Relaxed structures from a DFT study of AlH(EtCp) adsorbed on Al/Ni-terminated NiAl(110)

They can include metastable forms and reference structures, such as a clean host or a free molecule. Learned potentials proposed many of the starting structures, and made any amorphous part.

A slab (Al33C7H10Ni32), relaxed in rev-vdW-DF2 with the first 32 atoms held:
82
Lattice="9.9787 0 0 -3.3262 9.408 0 0 0 25" pbc="T T F"
Ni 0 0 6
Al 2.495 0 6
Ni 4.989 0 6
Al 7.484 0 6
Al -0.832 2.352 6
Ni 1.663 2.352 6
Al 4.158 2.352 6
Ni 6.652 2.352 6
Ni -1.663 4.704 6
Al 0.832 4.704 6
Ni 3.326 4.704 6
Al 5.821 4.704 6
Al -2.495 7.056 6
Ni 0 7.056 6
Al 2.495 7.056 6
Ni 4.989 7.056 6
Al 0.832 1.176 8.037
Ni 3.326 1.176 8.037
Al 5.821 1.176 8.037
Ni 8.316 1.176 8.037
Ni 0 3.528 8.037
Al 2.495 3.528 8.037
Ni 4.989 3.528 8.037
Al 7.484 3.528 8.037
Al -0.832 5.88 8.037
Ni 1.663 5.88 8.037
Al 4.158 5.88 8.037
Ni 6.653 5.88 8.037
Ni -1.663 8.232 8.037
Al 0.832 8.232 8.037
Ni 3.326 8.232 8.037
Al 5.821 8.232 8.037
Ni 4.992 0.017 10.046
Al -0.816 2.345 10.05
Ni 1.687 2.355 10.049
Al 4.165 2.358 10.045
Al 0.822 4.71 10.048
Ni 8.296 4.707 10.046
Ni 4.999 7.033 10.049
Ni -0.006 7.061 10.042
Ni -3.315 9.404 10.043
Al 4.174 9.395 10.046
Al 2.504 0.008 10.091
Ni 6.639 2.353 10.052
Ni 3.34 4.686 10.053
Al 5.814 4.688 10.058
Al -2.494 7.056 10.079
Al 2.485 7.06 10.05
Ni 8.352 1.143 11.98
Ni 3.374 1.248 12.036
Ni 0.013 3.527 11.98
Ni 6.619 5.828 12.04
Ni 1.622 5.899 11.982
Ni -1.659 8.231 12.007
Ni 3.325 8.238 11.978
Al 5.89 1.136 12.122
Ni 4.996 3.523 12.12
Al 7.555 3.471 12.101
Al 2.446 3.577 12.137
Al 4.083 5.919 12.105
Al 0.857 1.173 12.174
Al -0.851 5.878 12.171
Al 0.825 8.249 12.17
Al 5.83 8.21 12.17
H 4.388 2.227 12.991
Al 5.876 4.77 14.008
H 7.782 1.645 15.018
H 5.238 1.634 15.16
H 3.675 4.017 15.839
H 4.472 6.598 15.809
H 7.176 6.631 15.833
C 7.244 1.389 15.946
C 5.862 3.53 15.926
H 8.039 4.077 15.898
C 4.705 4.366 15.883
C 7 4.395 15.912
C 5.124 5.73 15.874
C 6.546 5.748 15.891
H 7.161 0.293 15.978
C 5.858 2.028 15.985
H 7.859 1.709 16.8
H 5.335 1.726 16.91

A slab (Al33C7H10Ni32), relaxed in rev-vdW-DF2 with the first 32 atoms held:
82
Lattice="9.9787 0 0 -3.3262 9.408 0 0 0 25" pbc="T T F"
Ni 0 0 6
Al 2.495 0 6
Ni 4.989 0 6
Al 7.484 0 6
Al -0.832 2.352 6
Ni 1.663 2.352 6
Al 4.158 2.352 6
Ni 6.652 2.352 6
Ni -1.663 4.704 6
Al 0.832 4.704 6
Ni 3.326 4.704 6
Al 5.821 4.704 6
Al -2.495 7.056 6
Ni 0 7.056 6
Al 2.495 7.056 6
Ni 4.989 7.056 6
Al 0.832 1.176 8.037
Ni 3.326 1.176 8.037
Al 5.821 1.176 8.037
Ni 8.316 1.176 8.037
Ni 0 3.528 8.037
Al 2.495 3.528 8.037
Ni 4.989 3.528 8.037
Al 7.484 3.528 8.037
Al -0.832 5.88 8.037
Ni 1.663 5.88 8.037
Al 4.158 5.88 8.037
Ni 6.653 5.88 8.037
Ni -1.663 8.232 8.037
Al 0.832 8.232 8.037
Ni 3.326 8.232 8.037
Al 5.821 8.232 8.037
Ni 4.993 0.004 10.027
Ni 1.673 2.349 10.033
Ni 6.654 2.355 10.034
Al 0.837 4.692 10.037
Al 5.831 4.698 10.036
Ni 8.314 4.701 10.033
Ni -0.003 7.051 10.027
Ni -3.321 9.398 10.034
Al 4.17 9.407 10.037
Al -0.815 2.34 10.055
Al 4.159 2.347 10.064
Ni 3.356 4.716 10.085
Ni 4.989 7.024 10.089
Al -2.49 7.056 10.066
Al 2.486 7.063 10.063
Al -0.826 9.403 10.065
Ni 8.336 1.146 11.978
Ni 3.336 1.163 11.995
Ni 0.036 3.518 11.978
Ni 5.061 3.536 11.996
Ni 1.612 5.847 11.954
Ni 6.672 5.808 12
Ni -1.648 8.226 11.995
Ni 3.34 8.292 11.956
Al 7.552 3.481 12.12
Al 0.847 1.165 12.168
Al 5.827 1.18 12.154
Al 2.525 3.508 12.154
Al -0.833 5.872 12.155
Al 4.069 5.943 12.224
Al 0.842 8.224 12.157
Al 5.849 8.21 12.162
H 4.2 5.87 13.924
Al 5.691 4.791 14.014
H 7.253 2.421 15.233
H 2.467 4.506 15.162
H -1.583 4.851 15.416
C 6.76 3.339 15.548
C 7.359 4.612 15.643
H 4.632 2.681 15.816
C 5.367 3.481 15.835
C 6.341 5.555 15.991
H 6.48 6.626 16.135
C 5.106 4.849 16.159
H 3.714 6.464 16.178
C 2.565 4.63 16.252
H 1.655 5.132 16.609
C 3.804 5.451 16.607
H 2.596 3.629 16.708
H 3.853 5.589 17.702

A slab (Al33C7H10Ni32), relaxed in rev-vdW-DF2 with the first 32 atoms held:
82
Lattice="9.9787 0 0 -3.3262 9.408 0 0 0 25" pbc="T T F"
Ni 0 0 6
Al 2.495 0 6
Ni 4.989 0 6
Al 7.484 0 6
Al -0.832 2.352 6
Ni 1.663 2.352 6
Al 4.158 2.352 6
Ni 6.652 2.352 6
Ni -1.663 4.704 6
Al 0.832 4.704 6
Ni 3.326 4.704 6
Al 5.821 4.704 6
Al -2.495 7.056 6
Ni 0 7.056 6
Al 2.495 7.056 6
Ni 4.989 7.056 6
Al 0.832 1.176 8.037
Ni 3.326 1.176 8.037
Al 5.821 1.176 8.037
Ni 8.316 1.176 8.037
Ni 0 3.528 8.037
Al 2.495 3.528 8.037
Ni 4.989 3.528 8.037
Al 7.484 3.528 8.037
Al -0.832 5.88 8.037
Ni 1.663 5.88 8.037
Al 4.158 5.88 8.037
Ni 6.653 5.88 8.037
Ni -1.663 8.232 8.037
Al 0.832 8.232 8.037
Ni 3.326 8.232 8.037
Al 5.821 8.232 8.037
Ni 4.982 0.002 10.04
Al 7.476 0.006 10.047
Al -0.819 2.341 10.05
Ni 1.671 2.342 10.044
Ni 6.644 2.37 10.042
Al 0.85 4.692 10.047
Ni -0.014 7.045 10.048
Al 7.483 7.048 10.045
Al 4.158 2.351 10.077
Ni -1.666 4.719 10.053
Ni 3.353 4.702 10.053
Al 5.835 4.716 10.058
Ni 5.012 7.048 10.054
Al 2.488 7.062 10.05
Al -0.836 9.395 10.091
Ni 6.659 9.385 10.05
Ni 3.329 1.171 12.006
Ni 8.321 1.164 11.978
Ni 0.045 3.504 11.981
Ni 5.029 3.573 12.038
Ni 1.659 5.878 11.979
Ni -1.716 8.16 12.039
Ni 3.294 8.264 11.981
Al 7.564 3.48 12.096
Al -0.769 5.825 12.134
Al 4.098 5.939 12.111
Ni 6.654 5.883 12.115
Al 5.757 8.263 12.139
Al 0.844 1.152 12.175
Al 5.818 1.194 12.154
Al 2.52 3.525 12.17
Al 0.814 8.232 12.169
H -2.282 6.867 12.994
Al 5.777 4.62 14.002
H 6.574 1.413 15.243
H 4.809 1.492 15.255
C 5.711 1.804 15.81
C 5.777 3.3 15.847
H 7.978 3.721 15.757
C 6.961 4.101 15.838
H 3.62 3.904 15.875
C 4.668 4.197 15.903
C 5.162 5.536 15.943
C 6.584 5.475 15.906
H 7.259 6.327 15.873
H 4.559 6.441 15.953
H 5.644 0.089 17.151
C 5.696 1.185 17.215
H 4.828 1.536 17.791
H 6.604 1.455 17.775

A slab (Al33C7H10Ni32), relaxed in rev-vdW-DF2 with the first 32 atoms held:
82
Lattice="9.9787 0 0 -3.3262 9.408 0 0 0 25" pbc="T T F"
Ni 0 0 6
Al 2.495 0 6
Ni 4.989 0 6
Al 7.484 0 6
Al -0.832 2.352 6
Ni 1.663 2.352 6
Al 4.158 2.352 6
Ni 6.652 2.352 6
Ni -1.663 4.704 6
Al 0.832 4.704 6
Ni 3.326 4.704 6
Al 5.821 4.704 6
Al -2.495 7.056 6
Ni 0 7.056 6
Al 2.495 7.056 6
Ni 4.989 7.056 6
Al 0.832 1.176 8.037
Ni 3.326 1.176 8.037
Al 5.821 1.176 8.037
Ni 8.316 1.176 8.037
Ni 0 3.528 8.037
Al 2.495 3.528 8.037
Ni 4.989 3.528 8.037
Al 7.484 3.528 8.037
Al -0.832 5.88 8.037
Ni 1.663 5.88 8.037
Al 4.158 5.88 8.037
Ni 6.653 5.88 8.037
Ni -1.663 8.232 8.037
Al 0.832 8.232 8.037
Ni 3.326 8.232 8.037
Al 5.821 8.232 8.037
Al 2.482 0.003 10.037
Ni 9.972 0.01 10.033
Ni 6.654 2.356 10.025
Ni -1.659 4.707 10.035
Al 0.823 4.713 10.038
Al 5.815 4.715 10.036
Ni -0.002 7.055 10.033
Ni 4.978 7.059 10.034
Ni 1.658 9.404 10.028
Al 7.477 0.004 10.065
Al 4.166 2.346 10.063
Ni 1.664 2.388 10.088
Al 9.141 2.351 10.062
Ni 3.296 4.692 10.091
Al 2.493 7.061 10.067
Al 7.467 7.069 10.053
Ni 3.312 1.119 11.955
Ni 8.299 1.182 11.994
Ni -0.02 3.595 11.996
Ni 5.04 3.562 11.954
Ni 1.589 5.875 12.002
Ni 6.616 5.89 11.975
Ni 3.317 8.246 11.997
Ni -1.684 8.263 11.976
Al 7.484 3.536 12.144
Al -0.9 5.929 12.119
Al 0.804 1.2 12.155
Al 5.809 1.185 12.157
Al 2.584 3.467 12.239
Al 4.128 5.901 12.162
Al 0.824 8.229 12.156
Al 5.805 8.244 12.168
H 2.462 3.574 13.941
Al 0.924 4.595 14.009
H 8.421 2.335 14.943
H 0.75 1.3 15.233
H 7.975 5.164 15.166
H -0.219 7.162 15.33
C -0.969 5.069 15.494
C -0.033 6.12 15.58
C -0.321 3.837 15.825
C 9.007 2.484 15.87
H 9.444 0.361 16.018
C 0.001 1.32 16.043
C 1.227 5.565 15.956
C 1.037 4.154 16.136
H 2.153 6.112 16.118
H 1.805 3.446 16.439
H 8.269 2.478 16.693
H 0.543 1.382 16.998

A slab (Al33C7H10Ni32), relaxed in rev-vdW-DF2 with the first 32 atoms held:
82
Lattice="9.9787 0 0 -3.3262 9.408 0 0 0 25" pbc="T T F"
Ni 0 0 6
Al 2.495 0 6
Ni 4.989 0 6
Al 7.484 0 6
Al -0.832 2.352 6
Ni 1.663 2.352 6
Al 4.158 2.352 6
Ni 6.652 2.352 6
Ni -1.663 4.704 6
Al 0.832 4.704 6
Ni 3.326 4.704 6
Al 5.821 4.704 6
Al -2.495 7.056 6
Ni 0 7.056 6
Al 2.495 7.056 6
Ni 4.989 7.056 6
Al 0.832 1.176 8.037
Ni 3.326 1.176 8.037
Al 5.821 1.176 8.037
Ni 8.316 1.176 8.037
Ni 0 3.528 8.037
Al 2.495 3.528 8.037
Ni 4.989 3.528 8.037
Al 7.484 3.528 8.037
Al -0.832 5.88 8.037
Ni 1.663 5.88 8.037
Al 4.158 5.88 8.037
Ni 6.653 5.88 8.037
Ni -1.663 8.232 8.037
Al 0.832 8.232 8.037
Ni 3.326 8.232 8.037
Al 5.821 8.232 8.037
Ni 1.678 2.363 10.048
Al 4.16 2.36 10.045
Al 0.814 4.715 10.047
Ni 4.998 7.037 10.042
Ni -0.007 7.065 10.044
Ni -3.318 9.405 10.04
Al 4.166 9.401 10.047
Al 2.5 0.013 10.091
Ni 4.984 0.023 10.051
Al -0.825 2.345 10.05
Ni 6.63 2.359 10.053
Ni 3.329 4.689 10.054
Al 5.807 4.691 10.057
Ni 8.289 4.706 10.053
Al -2.494 7.057 10.076
Al 2.482 7.067 10.05
Ni 8.348 1.143 11.981
Ni 3.379 1.247 12.039
Ni 0.005 3.53 11.978
Ni 6.613 5.834 12.036
Ni 1.619 5.903 11.982
Ni -1.666 8.237 12.006
Ni 3.321 8.244 11.979
Al 5.885 1.145 12.139
Ni 4.988 3.525 12.116
Al 7.545 3.467 12.108
Al 2.434 3.583 12.134
Al 4.079 5.928 12.099
Al 0.85 1.176 12.169
Al -0.856 5.883 12.17
Al 5.823 8.213 12.156
Al 0.82 8.255 12.175
H 3.947 2.539 12.995
Al 5.872 4.782 14.001
H 7.06 7.822 15.217
H 5.309 8.031 15.308
H -1.876 5.322 15.848
H 3.768 5.826 15.79
C 6.171 7.571 15.821
H 6.981 2.862 15.923
H 4.295 3.173 15.881
C 6.445 3.808 15.928
C 5.032 3.973 15.91
C 7.036 5.107 15.888
C 4.755 5.372 15.854
C 5.995 6.084 15.852
C 6.313 8.171 17.227
H 6.449 9.26 17.168
H 7.182 7.746 17.75
H 5.421 7.968 17.836
